Relaxed structures: Pnnm CuSe2(101) on P63/mmc Tb(0001)

3 cells of CuSe2(101) on 10 of Tb(0001), with [10-1] along [1-100]; the film is strained by +0.8% and −2.2% in the plane and +1.1% along its normal. The learned potential PET-MAD placed the film on the substrate, for up to three pairs of terminations. DFT then relaxed up to 6 Å on each side of the interface, with the rest of the substrate held and the rest of the film rigid, and the same atoms of each slab alone.

The interface (24 Cu, 48 Se and 50 Tb atoms), relaxed in r2SCAN+rVV10:
122
Lattice="0 6.298 0 -18.1806 0 0 0 0 38.4" pbc="T T F"
Tb -16.363 1.037 7.046
Tb -12.727 1.037 7.046
Tb -9.09 1.037 7.046
Tb -5.454 1.037 7.046
Tb -1.818 1.037 7.046
Tb -14.545 4.186 7.046
Tb -10.909 4.186 7.046
Tb -7.272 4.186 7.046
Tb -3.636 4.186 7.046
Tb 0 4.186 7.046
Tb -14.544 2.096 9.781
Tb -10.908 2.096 9.781
Tb -7.272 2.096 9.781
Tb -3.636 2.096 9.781
Tb 0 2.096 9.781
Tb -16.362 5.245 9.781
Tb -12.726 5.245 9.781
Tb -9.09 5.245 9.781
Tb -5.454 5.245 9.781
Tb -1.818 5.245 9.781
Tb -16.363 1.05 12.639
Tb -12.726 1.05 12.639
Tb -9.09 1.05 12.639
Tb -5.454 1.05 12.639
Tb -1.818 1.05 12.639
Tb -14.544 4.199 12.639
Tb -10.908 4.199 12.639
Tb -7.272 4.199 12.639
Tb -3.636 4.199 12.639
Tb 0 4.199 12.639
Tb -18.16 1.875 15.243
Tb -16.383 5.023 15.246
Tb -7.274 2.124 15.406
Tb -14.432 2.227 15.45
Tb -9.088 5.273 15.405
Tb -10.903 2.057 15.452
Tb -3.495 2.242 15.514
Tb -5.458 5.207 15.452
Tb -12.867 5.387 15.511
Tb -1.931 5.38 15.452
Tb -16.125 0.634 17.882
Tb -0.246 3.779 17.882
Tb -5.435 1.133 18.334
Tb -10.929 4.282 18.33
Tb -9.124 1.156 18.576
Tb -7.243 4.306 18.572
Tb -12.661 1.15 18.736
Tb -3.707 4.301 18.741
Se -17.09 2.27 19.744
Se -17.462 5.419 19.74
Tb -1.345 0.896 19.808
Tb -15.027 4.047 19.808
Se -9.051 3.304 20.248
Se -7.316 0.153 20.25
Se -5.549 3.047 20.343
Se -10.822 6.196 20.344
Se -3.908 0.146 20.414
Se -12.464 3.298 20.403
Se -14.474 0.442 20.573
Se -1.896 3.589 20.578
Cu -10.658 1.984 21.413
Cu -5.719 5.126 21.425
Cu -15.774 1.895 21.955
Cu -3.177 1.903 21.986
Cu -0.587 5.041 21.953
Cu -13.181 5.058 21.981
Se -0.984 1 22.47
Se -15.374 4.152 22.47
Se -10.524 1.885 23.774
Se -5.843 5.032 23.789
Se -4.338 1.867 24.027
Se -12.022 5.015 24.027
Se -16.454 1.583 24.211
Se -18.086 4.73 24.21
Se -8.898 0.226 24.446
Se -7.451 3.386 24.538
Cu -6.604 1.024 24.571
Cu -9.757 4.171 24.574
Cu -0.644 0.839 24.843
Cu -12.626 1.007 24.769
Cu -15.717 3.989 24.843
Cu -3.733 4.156 24.772
Se -3.011 0.223 25.215
Se -13.349 3.371 25.214
Se -14.935 0.193 25.281
Se -1.424 3.341 25.281
Se -18.062 0.858 27.15
Se -12.002 0.858 27.15
Se -5.942 0.858 27.15
Se -16.48 4.006 27.151
Se -10.419 4.006 27.151
Se -4.359 4.006 27.151
Cu -15.795 0.101 27.763
Cu -9.735 0.101 27.763
Cu -3.675 0.101 27.763
Cu -12.692 3.254 27.759
Cu -6.631 3.254 27.759
Cu -0.571 3.254 27.759
Se -15.022 2.491 28.187
Se -8.961 2.491 28.187
Se -2.901 2.491 28.187
Se -13.463 5.64 28.184
Se -7.402 5.64 28.184
Se -1.342 5.64 28.184
Se -18.048 3.115 30.326
Se -11.988 3.115 30.326
Se -5.928 3.115 30.326
Se -16.496 6.262 30.328
Se -10.436 6.262 30.328
Se -4.375 6.262 30.328
Cu -15.653 2.41 30.565
Cu -9.592 2.41 30.565
Cu -3.532 2.41 30.565
Cu -12.837 5.568 30.561
Cu -6.776 5.568 30.561
Cu -0.716 5.568 30.561
Se -13.468 1.579 31.345
Se -7.408 1.579 31.345
Se -1.347 1.579 31.345
Se -15.017 4.726 31.347
Se -8.956 4.726 31.347
Se -2.896 4.726 31.347

The strained slab of Pnnm CuSe2(101) alone (24 Cu and 48 Se atoms), relaxed in r2SCAN+rVV10:
72
Lattice="0 6.298 0 -18.1806 0 0 0 0 24" pbc="T T F"
Se -18.043 2.681 6.871
Se -11.984 2.679 6.87
Se -5.924 2.679 6.871
Se -16.502 5.83 6.871
Se -10.441 5.828 6.87
Se -4.381 5.828 6.87
Cu -15.872 1.83 7.635
Cu -9.812 1.829 7.635
Cu -3.752 1.828 7.634
Cu -12.613 4.978 7.634
Cu -6.553 4.978 7.634
Cu -0.493 4.98 7.634
Se -13.461 1.146 7.899
Se -7.401 1.145 7.899
Se -1.341 1.147 7.899
Se -15.024 4.296 7.899
Se -8.963 4.295 7.899
Se -2.903 4.295 7.898
Se -16.48 1.77 10.021
Se -10.419 1.769 10.021
Se -4.359 1.769 10.021
Se -18.064 4.919 10.02
Se -12.005 4.918 10.02
Se -5.944 4.918 10.02
Cu -12.776 1.004 10.425
Cu -6.716 1.004 10.426
Cu -0.656 1.004 10.426
Cu -15.708 4.154 10.427
Cu -9.648 4.153 10.426
Cu -3.587 4.153 10.426
Se -15.053 0.231 11.056
Se -8.992 0.231 11.056
Se -2.932 0.231 11.056
Se -13.431 3.38 11.055
Se -7.371 3.379 11.056
Se -1.311 3.38 11.055
Se -18.063 0.834 12.958
Se -12.003 0.834 12.958
Se -5.942 0.834 12.958
Se -16.48 3.983 12.96
Se -10.42 3.983 12.96
Se -4.36 3.983 12.96
Cu -15.796 0.077 13.572
Cu -9.735 0.077 13.572
Cu -3.675 0.077 13.572
Cu -12.692 3.23 13.568
Cu -6.632 3.23 13.568
Cu -0.572 3.23 13.568
Se -15.022 2.467 13.995
Se -8.962 2.467 13.995
Se -2.902 2.467 13.995
Se -13.463 5.616 13.993
Se -7.403 5.616 13.993
Se -1.343 5.616 13.993
Se -18.049 3.092 16.135
Se -11.989 3.092 16.135
Se -5.928 3.092 16.135
Se -16.497 6.239 16.136
Se -10.436 6.239 16.136
Se -4.376 6.239 16.136
Cu -15.653 2.386 16.373
Cu -9.593 2.386 16.373
Cu -3.533 2.386 16.373
Cu -12.837 5.545 16.369
Cu -6.777 5.545 16.369
Cu -0.717 5.545 16.369
Se -13.469 1.555 17.154
Se -7.408 1.555 17.154
Se -1.348 1.555 17.154
Se -15.017 4.703 17.156
Se -8.957 4.703 17.156
Se -2.897 4.703 17.156
